Relaxed point defects in SeSMg2 (R-3m)

Each is one defect in a periodic cell, named by the atoms that it adds and removes. Nearby atoms may have rearranged, and its site needn't be the most stable one. Unless it was free, the lattice is the bulk crystal's, which may come from another functional.

One S vacancy (Mg24S11Se12, charge -2), relaxed in r2SCAN+rVV10:
47
Lattice="-7.528 2.1731 -6.1488 -1.882 -7.606 -6.1488 -9.4099 1.0866 6.1488" pbc="T T T"
S -9.417 -3.265 -9.226
Mg -9.41 -5.44 -7.74
Mg -5.641 -5.443 -7.723
Mg -11.306 -2.194 -7.739
Mg -7.537 -2.185 -7.718
Se -15.037 -4.317 -6.164
Se -11.306 -4.384 -6.143
Se -7.559 -4.377 -6.099
Se -9.42 -1.125 -6.127
Mg -3.764 -6.518 -4.584
Mg -16.932 -3.26 -4.568
Mg -5.635 -3.256 -4.586
Mg -11.307 -0.014 -4.584
Mg -7.515 0.005 -4.588
Mg -13.164 -3.243 -4.544
Mg -7.705 -6.537 -4.367
Mg -9.482 -3.388 -4.359
S -13.189 -5.448 -3.081
S -5.625 -5.427 -3.079
S -15.088 -2.199 -3.051
S -3.762 -2.177 -3.08
S -7.485 -2.129 -3.085
S -11.366 -2.046 -3.079
S -13.096 0.951 -3.08
S -9.375 1.106 -3.106
S -5.633 1.085 -3.082
Mg -11.11 -4.336 -1.794
Mg -14.979 2.295 -1.802
Mg -7.686 -4.408 -1.75
Mg -13.155 -1.081 -1.576
Mg -9.431 -1.089 -1.622
Mg -5.656 -1.093 -1.598
Mg -1.889 -1.098 -1.572
Mg -11.299 2.15 -1.615
Se -11.255 -6.496 -0.06
Se -13.136 -3.27 -0.026
Se -5.672 -3.281 -0.046
Se -9.375 -3.249 0.014
Se -15.042 0.03 -0.031
Se -11.26 0.013 0.036
Se -7.561 -0.017 -0.022
Se -3.798 0.002 0.018
Mg -11.278 -2.175 1.588
Mg -7.501 -2.179 1.61
Mg -13.156 1.1 1.58
Mg -9.26 1.134 1.731
S -9.448 -1.138 3.075

One S vacancy (Mg24S11Se12, charge -1, atomic moments summing to 0.3 μB), relaxed in r2SCAN+rVV10:
47
Lattice="-7.528 2.1731 -6.1488 -1.882 -7.606 -6.1488 -9.4099 1.0866 6.1488" pbc="T T T"
S -9.41 -3.265 -9.227
Mg -9.41 -5.439 -7.74
Mg -5.644 -5.439 -7.731
Mg -11.297 -2.182 -7.744
Mg -7.529 -2.179 -7.731
Se -15.045 -4.338 -6.159
Se -11.298 -4.363 -6.148
Se -7.549 -4.365 -6.107
Se -9.412 -1.12 -6.134
Mg -3.762 -6.52 -4.576
Mg -16.933 -3.261 -4.568
Mg -5.63 -3.255 -4.58
Mg -11.307 -0.014 -4.575
Mg -7.522 -0.003 -4.576
Mg -13.166 -3.25 -4.548
Mg -7.651 -6.521 -4.413
Mg -9.464 -3.371 -4.412
S -13.184 -5.442 -3.078
S -5.631 -5.432 -3.08
S -15.075 -2.191 -3.069
S -7.512 -2.161 -3.081
S -3.761 -2.177 -3.081
S -11.339 -2.091 -3.08
S -13.123 0.996 -3.079
S -9.387 1.097 -3.09
S -5.641 1.084 -3.08
Mg -11.165 -4.353 -1.746
Mg -7.634 -4.409 -1.704
Mg -14.998 2.276 -1.748
Mg -13.155 -1.082 -1.585
Mg -9.423 -1.087 -1.613
Mg -5.651 -1.093 -1.597
Mg -1.894 -1.099 -1.578
Mg -11.295 2.155 -1.611
Se -11.267 -6.509 -0.051
Se -13.146 -3.274 -0.024
Se -9.392 -3.259 -0.008
Se -5.674 -3.281 -0.036
Se -15.049 0.025 -0.026
Se -11.261 0.012 0.026
Se -7.541 -0.009 -0.003
Se -3.788 0.007 0.014
Mg -11.282 -2.176 1.586
Mg -7.511 -2.18 1.603
Mg -13.166 1.089 1.585
Mg -9.305 1.138 1.69
S -9.422 -1.105 3.072

One Se vacancy (Mg24S12Se11, charge -2), loosely relaxed in r2SCAN+rVV10:
47
Lattice="-7.528 2.1731 -6.1488 -1.882 -7.606 -6.1488 -9.4099 1.0866 6.1488" pbc="T T T"
S -9.38 -3.266 -9.236
Mg -9.413 -5.432 -7.759
Mg -5.644 -5.402 -7.754
Mg -11.287 -2.171 -7.782
Mg -7.501 -2.19 -7.749
Se -11.304 -4.328 -6.151
Se -9.417 -1.088 -6.168
Se -7.553 -4.367 -6.131
Se -15.067 -4.332 -6.133
Mg -3.589 -6.556 -4.727
Mg -17.128 -3.351 -4.713
Mg -7.489 0.14 -4.725
Mg -7.514 -6.528 -4.521
Mg -13.175 -3.257 -4.521
Mg -9.415 -3.252 -4.521
Mg -5.646 -3.266 -4.536
Mg -11.294 -0.004 -4.536
S -5.621 -5.437 -3.09
S -15.038 -2.159 -3.092
S -11.291 -2.19 -3.065
S -7.515 -2.153 -3.096
S -3.77 -2.18 -3.07
S -13.19 1.094 -3.065
S -9.365 1.114 -3.124
S -5.647 1.114 -3.108
S -13.163 -5.46 -3.047
S -9.448 -5.453 -3.034
Mg -7.513 -4.341 -1.623
Mg -13.162 -1.084 -1.624
Mg -9.394 -1.091 -1.639
Mg -5.634 -1.088 -1.633
Mg -11.295 2.186 -1.634
Mg -1.702 -1.008 -1.462
Mg -11.32 -4.486 -1.432
Mg -15.199 2.204 -1.448
Se -9.39 -3.257 0.007
Se -5.639 -3.262 -0.005
Se -13.206 -3.188 -0.005
Se -15.011 -0.068 -0.002
Se -11.258 0.019 -0.027
Se -7.507 -0.012 -0.008
Se -3.74 -0.006 -0.023
Mg -11.306 -2.159 1.59
Mg -7.52 -2.175 1.619
Mg -13.163 1.065 1.593
Mg -9.398 1.091 1.602
S -9.428 -1.077 3.079

One Se vacancy (Mg24S12Se11, charge -1, atomic moments summing to 0.3 μB), loosely relaxed in r2SCAN+rVV10:
47
Lattice="-7.528 2.1731 -6.1488 -1.882 -7.606 -6.1488 -9.4099 1.0866 6.1488" pbc="T T T"
S -9.386 -3.263 -9.238
Mg -9.407 -5.431 -7.759
Mg -5.639 -5.404 -7.759
Mg -11.283 -2.164 -7.779
Mg -7.499 -2.19 -7.755
Se -11.297 -4.331 -6.153
Se -9.407 -1.096 -6.166
Se -7.543 -4.365 -6.132
Se -15.056 -4.345 -6.137
Mg -7.478 0.159 -4.756
Mg -3.59 -6.553 -4.743
Mg -17.149 -3.37 -4.739
Mg -7.52 -6.53 -4.522
Mg -13.18 -3.26 -4.527
Mg -9.412 -3.254 -4.523
Mg -5.63 -3.256 -4.537
Mg -11.287 0 -4.545
S -13.161 -5.457 -3.054
S -5.633 -5.436 -3.088
S -15.057 -2.176 -3.098
S -11.288 -2.183 -3.069
S -7.52 -2.16 -3.092
S -3.747 -2.164 -3.061
S -13.177 1.092 -3.068
S -9.361 1.113 -3.133
S -5.647 1.111 -3.101
S -9.449 -5.454 -3.025
Mg -7.519 -4.344 -1.614
Mg -13.179 -1.091 -1.621
Mg -9.394 -1.089 -1.637
Mg -5.631 -1.084 -1.63
Mg -11.29 2.187 -1.634
Mg -11.33 -4.492 -1.417
Mg -1.677 -0.989 -1.432
Mg -15.215 2.204 -1.417
Se -5.639 -3.259 -0.005
Se -13.204 -3.189 -0.004
Se -9.4 -3.25 0.005
Se -15.013 -0.071 -0.003
Se -11.266 0.018 -0.027
Se -7.511 -0.012 -0.006
Se -3.753 0.004 -0.02
Mg -11.308 -2.157 1.594
Mg -7.525 -2.18 1.618
Mg -13.168 1.064 1.598
Mg -9.401 1.086 1.6
S -9.423 -1.083 3.08

One interstitial S atom (Mg24S13Se12, charge -2), loosely relaxed in r2SCAN+rVV10:
49
Lattice="-7.528 2.1731 -6.1488 -1.882 -7.606 -6.1488 -9.4099 1.0866 6.1488" pbc="T T T"
S -9.397 -3.236 -9.22
Mg -9.413 -5.431 -7.79
Mg -5.592 -5.393 -7.741
Mg -11.364 -2.262 -7.693
Mg -7.468 -2.146 -7.743
Se -11.29 -4.398 -6.169
Se -7.539 -4.353 -6.166
Se -9.395 -1.09 -6.191
Se -15.025 -4.353 -6.131
Se -3.766 -4.278 -6.063
Se -5.592 -1.123 -6.063
Se -13.247 -1.133 -6.045
Mg -7.568 -6.553 -4.572
Mg -3.744 -6.48 -4.592
Mg -9.461 -3.277 -4.574
Mg -11.242 0.027 -4.576
Mg -7.486 -0.001 -4.591
Mg -5.742 -3.315 -4.529
Mg -16.909 -3.248 -4.531
Mg -13.151 -3.207 -4.523
S -11.249 -2.115 -3.192
S -13.096 1.095 -3.193
S -9.293 1.156 -3.222
S -5.727 -5.561 -3.098
S -9.383 -5.418 -3.087
S -7.681 -2.179 -3.104
S -5.625 1.086 -3.067
S -15.095 -2.196 -3.03
S -13.05 -4.945 -2.906
S -4.39 -2.523 -2.798
Mg -13.176 -1.087 -1.696
Mg -9.408 -1.052 -1.735
Mg -11.258 2.156 -1.73
Mg -7.503 -4.333 -1.628
Mg -11.226 -4.214 -1.571
Mg -14.905 2.165 -1.57
Mg -5.766 -1.102 -1.536
Mg -1.834 -1.053 -1.426
Se -11.258 0.018 -0.51
Se -11.225 -6.48 -0.014
Se -9.397 -3.235 0.015
Se -7.573 0.03 -0.021
Se -3.764 0.017 -0.038
Mg -11.29 -2.258 1.563
Mg -7.463 -2.183 1.624
Mg -13.255 1.118 1.575
Mg -9.491 1.032 1.737
S -11.469 -0.105 2.423
S -8.919 -1.224 3.238

One interstitial S atom (Mg24S13Se12, charge -1, atomic moments summing to 0.6 μB), loosely relaxed in r2SCAN+rVV10:
49
Lattice="-7.528 2.1731 -6.1488 -1.882 -7.606 -6.1488 -9.4099 1.0866 6.1488" pbc="T T T"
S -9.383 -3.218 -9.243
Mg -9.389 -5.421 -7.805
Mg -5.582 -5.433 -7.763
Mg -7.496 -2.118 -7.763
Mg -11.26 -2.303 -7.652
Se -11.264 -4.366 -6.156
Se -7.539 -4.353 -6.199
Se -15.007 -4.284 -6.177
Se -9.392 -1.06 -6.208
Se -18.724 -4.29 -6.132
Se -13.222 -1.114 -5.968
Mg -5.754 -3.322 -4.711
Mg -7.541 -6.556 -4.566
Mg -3.751 -6.479 -4.57
Mg -9.448 -3.253 -4.566
Mg -11.25 0.024 -4.581
Mg -7.486 -0.009 -4.572
Mg -16.873 -3.223 -4.526
Mg -13.141 -3.205 -4.499
S -2.752 -1.587 -3.461
S -9.312 1.142 -3.171
S -5.719 -5.625 -3.134
S -9.371 -5.411 -3.091
S -11.279 -2.106 -3.096
S -7.73 -2.14 -3.134
S -13.109 1.065 -3.096
S -5.597 1.088 -3.094
S -13.022 -5.195 -3.046
S -15.07 -2.181 -3.005
S -4.69 -2.709 -2.724
Mg -7.381 -4.262 -1.697
Mg -9.398 -1.042 -1.685
Mg -11.246 2.16 -1.686
Mg -11.199 -4.262 -1.621
Mg -13.133 -1.063 -1.604
Mg -14.937 2.211 -1.62
Mg -5.742 -0.996 -1.503
Mg -1.694 -0.978 -1.47
Se -11.163 0.075 -0.218
Se -3.732 0.001 -0.06
Se -13.13 -3.218 0.025
Se -9.332 -3.249 -0.027
Se -14.997 0.016 0.026
Se -7.53 0.035 -0.008
Mg -11.121 -2.222 1.47
Mg -13.132 1.261 1.469
Mg -7.464 -2.172 1.65
Mg -9.485 1.043 1.663
S -9.128 -1.074 3.103

One interstitial Se atom (Mg24S12Se13, charge -2), relaxed in r2SCAN+rVV10:
49
Lattice="-7.528 2.1731 -6.1488 -1.882 -7.606 -6.1488 -9.4099 1.0866 6.1488" pbc="T T T"
S -9.398 -3.26 -9.207
Mg -9.421 -5.438 -7.779
Mg -5.598 -5.398 -7.747
Mg -11.358 -2.271 -7.683
Mg -7.476 -2.147 -7.749
Se -11.294 -4.404 -6.171
Se -7.545 -4.355 -6.172
Se -15.023 -4.32 -6.15
Se -9.398 -1.109 -6.179
Se -18.721 -4.29 -6.14
Se -3.788 -4.286 -6.073
Se -5.607 -1.137 -6.074
Se -13.245 -1.131 -6.034
Mg -7.574 -6.549 -4.571
Mg -3.748 -6.479 -4.589
Mg -9.46 -3.284 -4.573
Mg -11.244 0.027 -4.568
Mg -7.486 -0.007 -4.589
Mg -5.75 -3.319 -4.545
Mg -16.898 -3.238 -4.517
Mg -13.148 -3.203 -4.522
S -11.243 -2.12 -3.202
S -13.1 1.102 -3.202
S -9.285 1.159 -3.226
S -5.725 -5.575 -3.108
S -9.37 -5.411 -3.073
S -7.693 -2.172 -3.11
S -5.642 1.098 -3.057
S -15.098 -2.198 -3.028
S -13.041 -4.926 -2.894
S -4.43 -2.552 -2.782
Mg -7.467 -4.313 -1.651
Mg -13.184 -1.092 -1.713
Mg -9.411 -1.049 -1.74
Mg -11.259 2.153 -1.739
Mg -11.215 -4.204 -1.569
Mg -14.894 2.168 -1.569
Mg -5.767 -1.092 -1.53
Mg -1.806 -1.036 -1.317
Se -11.273 0.009 -0.526
Se -9.366 -3.247 -0.004
Se -7.579 0.027 -0.023
Se -3.781 0.026 -0.028
Mg -11.272 -2.362 1.513
Mg -13.331 1.191 1.52
Mg -7.461 -2.182 1.625
Mg -9.419 1.075 1.738
Se -11.496 -0.121 2.429
S -8.899 -1.225 3.25

One interstitial Se atom (Mg24S12Se13, charge -1, atomic moments summing to 0.6 μB), loosely relaxed in r2SCAN+rVV10:
49
Lattice="-7.528 2.1731 -6.1488 -1.882 -7.606 -6.1488 -9.4099 1.0866 6.1488" pbc="T T T"
S -9.379 -3.221 -9.247
Mg -9.389 -5.421 -7.806
Mg -5.585 -5.441 -7.765
Mg -7.505 -2.117 -7.765
Mg -11.217 -2.301 -7.647
Se -11.265 -4.36 -6.162
Se -7.541 -4.354 -6.197
Se -14.998 -4.246 -6.195
Se -9.393 -1.054 -6.207
Se -18.711 -4.284 -6.119
Se -13.209 -1.107 -5.897
Mg -5.735 -3.312 -4.776
Mg -7.545 -6.566 -4.567
Mg -3.755 -6.482 -4.565
Mg -9.459 -3.252 -4.567
Mg -11.249 0.025 -4.559
Mg -7.49 -0.011 -4.564
Mg -16.858 -3.214 -4.523
Mg -13.138 -3.204 -4.483
Se -2.862 -1.651 -3.43
S -5.718 -5.692 -3.162
S -7.787 -2.107 -3.16
S -9.311 1.144 -3.17
S -9.362 -5.405 -3.094
S -13.014 -5.211 -3.052
S -11.286 -2.111 -3.071
S -13.117 1.06 -3.071
S -5.596 1.094 -3.097
S -15.076 -2.185 -2.994
S -4.875 -2.817 -2.667
Mg -7.272 -4.199 -1.739
Mg -9.405 -1.037 -1.679
Mg -11.247 2.153 -1.68
Mg -11.179 -4.266 -1.631
Mg -13.131 -1.062 -1.601
Mg -14.93 2.23 -1.631
Mg -5.72 -0.961 -1.499
Mg -1.668 -0.963 -1.435
Se -11.155 0.079 -0.197
Se -3.728 -0.002 -0.059
Se -9.295 -3.26 -0.045
Se -13.126 -3.232 0.008
Se -15.009 0.026 0.008
Se -7.525 0.031 -0.013
Mg -11.086 -2.266 1.427
Mg -13.152 1.313 1.426
Mg -7.462 -2.169 1.666
Mg -9.443 1.067 1.656
S -9.139 -1.059 3.098

One interstitial Mg atom (Mg25S12Se12, charge +2), loosely relaxed in r2SCAN+rVV10:
49
Lattice="-7.528 2.1731 -6.1488 -1.882 -7.606 -6.1488 -9.4099 1.0866 6.1488" pbc="T T T"
S -9.411 -3.3 -9.195
Mg -9.47 -5.467 -7.735
Mg -5.68 -5.419 -7.728
Mg -11.288 -2.205 -7.72
Mg -7.533 -2.209 -7.728
Se -11.311 -4.365 -6.157
Se -7.582 -4.378 -6.177
Se -3.755 -4.413 -6.158
Se -15.054 -4.317 -6.173
Se -9.396 -1.089 -6.168
Se -5.699 -1.048 -6.157
Se -18.812 -4.343 -6.148
Mg -7.545 -6.559 -4.588
Mg -16.972 -3.28 -4.571
Mg -9.453 -3.255 -4.588
Mg -13.145 -3.246 -4.599
Mg -11.259 0.018 -4.611
Mg -3.77 -6.57 -4.529
Mg -7.575 0.02 -4.529
Mg -6.028 -3.478 -4.417
S -5.653 -5.472 -3.053
S -9.382 -5.417 -3.083
S -15.091 -2.193 -3.111
S -11.272 -2.177 -3.103
S -7.567 -2.158 -3.054
S -13.166 1.106 -3.104
S -9.429 1.075 -3.075
S -13.132 -5.384 -3.04
S -3.745 -2.16 -3.029
S -5.684 1.106 -3.046
Mg -13.188 -1.094 -2.003
Mg -11.23 -4.346 -1.619
Mg -7.509 -4.336 -1.58
Mg -9.414 -1.103 -1.616
Mg -5.672 -1.067 -1.571
Mg -1.842 -1.064 -1.573
Mg -15.025 2.226 -1.62
Mg -11.307 2.177 -1.616
Se -9.382 -3.274 -0.023
Se -5.626 -3.248 -0.015
Se -11.236 0.031 0.007
Se -7.554 -0.007 -0.009
Se -3.76 0.013 -0.02
Mg -13.178 -1.09 0.809
Mg -7.501 -2.154 1.549
Mg -9.361 1.114 1.64
Mg -10.923 -2.368 1.765
Mg -13.16 1.5 1.769
S -9.347 -1.076 3.109

One interstitial Mg atom (Mg25S12Se12, charge +1, atomic moments summing to 0.3 μB), loosely relaxed in r2SCAN+rVV10:
49
Lattice="-7.528 2.1731 -6.1488 -1.882 -7.606 -6.1488 -9.4099 1.0866 6.1488" pbc="T T T"
S -9.395 -3.292 -9.191
Mg -9.466 -5.464 -7.735
Mg -5.665 -5.41 -7.715
Mg -11.289 -2.184 -7.745
Mg -7.519 -2.2 -7.717
Se -3.72 -4.466 -6.15
Se -7.596 -4.383 -6.177
Se -15.054 -4.318 -6.169
Se -11.305 -4.348 -6.166
Se -9.41 -1.095 -6.169
Se -5.733 -0.992 -6.144
Mg -7.541 -6.557 -4.587
Mg -16.974 -3.28 -4.573
Mg -13.145 -3.252 -4.593
Mg -9.45 -3.254 -4.588
Mg -11.258 0.022 -4.611
Mg -3.769 -6.565 -4.525
Mg -7.574 0.02 -4.525
Mg -6.024 -3.472 -4.423
S -9.383 -5.419 -3.083
S -15.107 -2.205 -3.119
S -11.259 -2.171 -3.118
S -13.156 1.11 -3.112
S -9.428 1.076 -3.068
S -5.668 -5.482 -3.044
S -13.147 -5.393 -3.046
S -7.587 -2.167 -3.041
S -3.701 -2.13 -3.041
S -5.671 1.121 -3.039
Mg -13.195 -1.105 -1.996
Mg -11.238 -4.343 -1.624
Mg -7.511 -4.34 -1.578
Mg -9.428 -1.098 -1.601
Mg -5.655 -1.075 -1.594
Mg -1.839 -1.061 -1.568
Mg -15.027 2.214 -1.62
Mg -11.309 2.16 -1.6
Se -11.276 -6.509 0.001
Se -9.377 -3.276 -0.023
Se -5.626 -3.248 -0.012
Se -7.535 -0.011 -0.015
Se -3.77 0.01 -0.019
Se -11.211 0.04 0.055
Mg -13.22 -1.113 0.76
Mg -7.504 -2.154 1.557
Mg -9.358 1.116 1.638
Mg -10.941 -2.363 1.748
Mg -13.169 1.483 1.758
S -9.36 -1.087 3.103

S in place of one Mg atom (Mg23S13Se12, charge +2), relaxed in r2SCAN+rVV10:
48
Lattice="-7.528 2.1731 -6.1488 -1.882 -7.606 -6.1488 -9.4099 1.0866 6.1488" pbc="T T T"
S -9.405 -3.19 -9.279
Mg -5.622 -5.546 -7.803
Mg -11.232 -2.118 -7.825
Mg -7.603 -2.115 -7.804
S -9.415 -5.442 -7.302
Se -11.184 -4.431 -6.267
Se -7.668 -4.438 -6.25
Se -14.972 -4.35 -6.174
Se -3.844 -4.377 -6.152
Se -5.702 -1.162 -6.151
Se -9.409 -1.119 -6.143
Mg -11.308 -0.021 -4.586
Mg -3.727 -6.548 -4.523
Mg -16.979 -3.295 -4.522
Mg -7.523 0.03 -4.522
Mg -7.46 -6.566 -4.446
Mg -13.349 -3.195 -4.413
Mg -9.405 -3.195 -4.443
Mg -5.469 -3.17 -4.414
S -13.138 -5.423 -3.108
S -9.403 -5.441 -3.124
S -5.645 -5.408 -3.1
S -11.35 -2.23 -3.11
S -7.496 -2.203 -3.099
S -3.681 -2.139 -3.057
S -13.242 1.048 -3.109
S -9.49 1.03 -3.123
S -5.57 1.038 -3.135
S -15.122 -2.225 -2.997
Mg -9.484 -1.098 -1.697
Mg -5.56 -1.077 -1.677
Mg -11.331 2.099 -1.697
Mg -11.292 -4.355 -1.589
Mg -7.527 -4.358 -1.617
Mg -1.85 -1.081 -1.558
Mg -15.054 2.158 -1.588
Mg -13.195 -1.112 -1.545
Se -7.542 0.121 -0.121
Se -11.264 -6.514 -0.019
Se -5.648 -3.272 -0.01
Se -9.362 -3.2 -0.024
Se -11.277 -0.002 -0.02
Se -3.78 -0.001 0.004
Mg -11.28 -2.182 1.554
Mg -13.164 1.081 1.551
Mg -7.548 -2.376 1.737
Mg -9.466 1.041 1.697
S -9.374 -1.08 3.04

S in place of one Mg atom (Mg23S13Se12, charge -2), loosely relaxed in r2SCAN+rVV10:
48
Lattice="-7.528 2.1731 -6.1488 -1.882 -7.606 -6.1488 -9.4099 1.0866 6.1488" pbc="T T T"
S -9.39 -3.169 -9.31
Mg -5.78 -5.448 -7.813
Mg -11.217 -2.215 -7.771
Mg -7.604 -2.228 -7.73
Se -7.496 -4.355 -6.158
Se -15.018 -4.281 -6.227
Se -9.442 -1.083 -6.165
Se -11.327 -4.317 -6.106
Mg -9.399 -3.317 -4.636
Mg -16.963 -3.248 -4.569
Mg -13.163 -3.244 -4.609
Mg -5.675 -3.248 -4.643
Mg -11.379 0.037 -4.621
Mg -3.711 -6.499 -4.541
Mg -7.36 -6.363 -4.465
Mg -7.532 0.075 -4.547
S -5.465 1.083 -3.367
S -9.606 1.095 -3.339
S -7.546 -2.225 -3.223
S -5.59 -5.385 -3.072
S -15.039 -2.194 -3.086
S -11.323 -2.157 -3.09
S -3.768 -2.164 -3.116
S -13.19 -5.398 -3.045
S -13.131 1.068 -2.953
S -9.409 -5.301 -2.931
Mg -9.423 -1.033 -1.794
Mg -5.635 -1.003 -1.795
Mg -11.287 -4.272 -1.572
Mg -7.523 -4.261 -1.605
Mg -13.149 -1.071 -1.573
Mg -1.928 -1.084 -1.58
Mg -15.051 2.2 -1.605
Mg -11.17 2.166 -1.62
S -7.549 0.401 -1.206
Se -5.673 -3.158 -0.059
Se -15.065 0.008 -0.056
Se -3.843 0.048 -0.078
Se -11.302 -6.478 -0.039
Se -13.179 -3.245 -0.03
Se -9.373 -3.15 -0.012
Se -11.215 0.002 0.01
Se -7.513 0.031 0.892
Mg -13.129 1.104 1.476
Mg -11.271 -2.164 1.624
Mg -7.533 -2.328 1.711
Mg -9.543 1.241 1.714
S -9.472 -1.101 3.214

S in place of one Mg atom (Mg23S13Se12, charge -4), loosely relaxed in r2SCAN+rVV10:
48
Lattice="-7.528 2.1731 -6.1488 -1.882 -7.606 -6.1488 -9.4099 1.0866 6.1488" pbc="T T T"
S -9.409 -3.136 -9.291
Mg -5.725 -5.437 -7.753
Mg -11.243 -2.23 -7.739
Mg -7.628 -2.244 -7.668
Se -15.005 -4.319 -6.287
Se -3.782 -4.39 -6.164
Se -11.34 -4.363 -6.108
Se -9.447 -1.089 -6.116
Se -5.647 -1.111 -6.144
Se -7.562 2.153 -6.107
Se -7.481 -4.297 -6.024
Mg -11.555 -0.118 -4.653
Mg -13.154 -3.327 -4.58
Mg -9.454 -3.245 -4.56
Mg -7.541 -6.509 -4.538
Mg -3.747 -6.534 -4.451
Mg -16.981 -3.317 -4.48
Mg -5.677 -3.201 -4.506
Mg -7.46 0.269 -4.257
S -4.971 1.048 -3.485
S -10.014 1.074 -3.402
S -5.658 -5.39 -3.104
S -11.385 -2.241 -3.098
S -3.739 -2.22 -3.109
S -12.987 -5.512 -3.048
S -9.373 -5.398 -3.006
S -15.044 -2.215 -3.025
S -7.597 -2.122 -3.026
S -13.279 1.034 -2.943
S -7.43 1.31 -2.071
Mg -5.889 -0.506 -1.663
Mg -11.268 -4.313 -1.58
Mg -7.548 -4.278 -1.601
Mg -13.156 -1.126 -1.582
Mg -1.958 -1.125 -1.578
Mg -9.018 -0.405 -1.638
Mg -15.092 2.139 -1.555
Mg -11.284 2.204 -1.641
Se -5.686 -3.3 -0.057
Se -11.16 -0.105 -0.066
Se -3.859 0.033 -0.105
Se -9.421 -3.356 0.057
Se -7.535 -0.283 0.512
Mg -12.888 0.946 1.405
Mg -11.274 -2.204 1.621
Mg -9.321 1.123 1.64
Mg -7.608 -2.351 1.786
S -9.486 -1.129 3.223

S in place of one Mg atom (Mg23S13Se12, charge +1, atomic moments summing to 0.7 μB), relaxed in r2SCAN+rVV10:
48
Lattice="-7.528 2.1731 -6.1488 -1.882 -7.606 -6.1488 -9.4099 1.0866 6.1488" pbc="T T T"
S -9.399 -3.209 -9.267
Mg -11.237 -2.132 -7.828
Mg -5.675 -5.487 -7.735
Mg -7.579 -2.19 -7.733
S -9.539 -5.517 -7.358
Se -11.182 -4.446 -6.251
Se -3.759 -4.374 -6.155
Se -14.977 -4.34 -6.162
Se -9.41 -1.111 -6.168
Se -5.657 -1.085 -6.155
Se -7.432 -4.305 -6.061
Mg -11.332 -0.035 -4.617
Mg -3.731 -6.557 -4.52
Mg -7.449 -6.494 -4.501
Mg -16.979 -3.298 -4.513
Mg -9.337 -3.22 -4.502
Mg -5.557 -3.22 -4.505
Mg -7.535 0.029 -4.519
Mg -13.332 -3.209 -4.419
S -9.573 0.982 -3.197
S -13.162 -5.431 -3.099
S -9.406 -5.441 -3.105
S -5.616 -5.439 -3.056
S -11.337 -2.247 -3.133
S -7.508 -2.163 -3.054
S -3.723 -2.16 -3.089
S -5.585 1.047 -3.119
S -13.25 1.066 -3.132
S -15.104 -2.212 -3.005
Mg -9.48 -1.099 -1.7
Mg -5.574 -1.078 -1.678
Mg -11.329 2.102 -1.7
Mg -11.289 -4.351 -1.596
Mg -7.52 -4.354 -1.617
Mg -13.189 -1.106 -1.552
Mg -1.869 -1.09 -1.58
Mg -15.047 2.16 -1.597
Se -7.552 0.128 -0.103
Se -11.266 -6.518 -0.021
Se -5.652 -3.275 -0.011
Se -9.356 -3.21 -0.01
Se -11.276 -0.002 -0.033
Se -3.777 -0.004 -0.019
Mg -11.281 -2.192 1.567
Mg -13.175 1.089 1.566
Mg -7.551 -2.351 1.729
Mg -9.472 1.038 1.702
S -9.392 -1.097 3.05

S in place of one Mg atom (Mg23S13Se12, charge -1, atomic moments summing to 0.7 μB), loosely relaxed in r2SCAN+rVV10:
48
Lattice="-7.528 2.1731 -6.1488 -1.882 -7.606 -6.1488 -9.4099 1.0866 6.1488" pbc="T T T"
S -9.387 -3.164 -9.304
Mg -5.743 -5.427 -7.76
Mg -11.216 -2.222 -7.766
Mg -7.59 -2.231 -7.741
Se -15.043 -4.308 -6.202
Se -9.427 -1.071 -6.174
Se -11.335 -4.305 -6.099
Se -7.487 -4.342 -6.118
Mg -13.178 -3.254 -4.6
Mg -9.406 -3.298 -4.628
Mg -5.658 -3.254 -4.62
Mg -16.977 -3.239 -4.556
Mg -11.359 0.007 -4.606
Mg -7.519 0.045 -4.584
Mg -3.711 -6.495 -4.521
Mg -7.418 -6.387 -4.443
S -9.557 1.052 -3.251
S -5.481 1.087 -3.318
S -7.548 -2.193 -3.162
S -5.595 -5.398 -3.059
S -15.041 -2.189 -3.078
S -11.329 -2.163 -3.098
S -3.751 -2.164 -3.119
S -13.215 -5.402 -3.025
S -9.399 -5.33 -2.975
S -13.16 1.103 -3.025
Mg -9.418 -1.069 -1.769
Mg -5.602 -1.065 -1.788
Mg -11.29 -4.286 -1.574
Mg -7.522 -4.296 -1.602
Mg -13.155 -1.073 -1.586
Mg -1.92 -1.077 -1.582
Mg -15.061 2.199 -1.607
Mg -11.204 2.191 -1.602
S -7.395 0.641 -1.292
Se -5.67 -3.173 -0.06
Se -15.06 0.009 -0.057
Se -11.311 -6.484 -0.03
Se -13.174 -3.247 -0.022
Se -9.38 -3.181 -0.028
Se -11.234 0.005 -0.022
Se -3.841 0.034 -0.032
Se -7.658 0.005 0.717
Mg -13.131 1.079 1.496
Mg -11.267 -2.169 1.604
Mg -7.519 -2.349 1.684
Mg -9.574 1.288 1.727
S -9.431 -1.069 3.14
